Relaxed surfaces of SnPbSe2 (P21/c)

Miller indices refer to the conventional cell with roughly a = 6.2 Å, b = 11.7 Å, c = 6.2 Å, beta = 93.8°. A slab's termination, or an adsorbate's site, needn't be the most stable one. Unless it was free, the lattice is the bulk crystal's, which may come from another functional.

A (010) slab (4 Pb, 8 Se and 4 Sn atoms), relaxed in r2SCAN+rVV10:
16
Lattice="6.1598 0 0 0.2357 6.1622 0 0 0 23.4393" pbc="T T F"
Pb 2.613 1.088 7.3
Se 2.546 4.097 7.326
Sn 5.884 4.22 7.321
Se 5.592 0.877 7.44
Se 5.692 3.945 10.03
Se 2.416 1.002 10.115
Sn 5.786 1.144 10.162
Pb 2.72 4.205 10.177
Pb 3.676 1.958 13.263
Sn 0.61 5.018 13.277
Se 3.98 5.16 13.325
Se 0.704 2.217 13.409
Se 0.804 5.285 15.999
Sn 0.512 1.942 16.119
Se 3.849 2.066 16.113
Pb 3.783 5.074 16.139
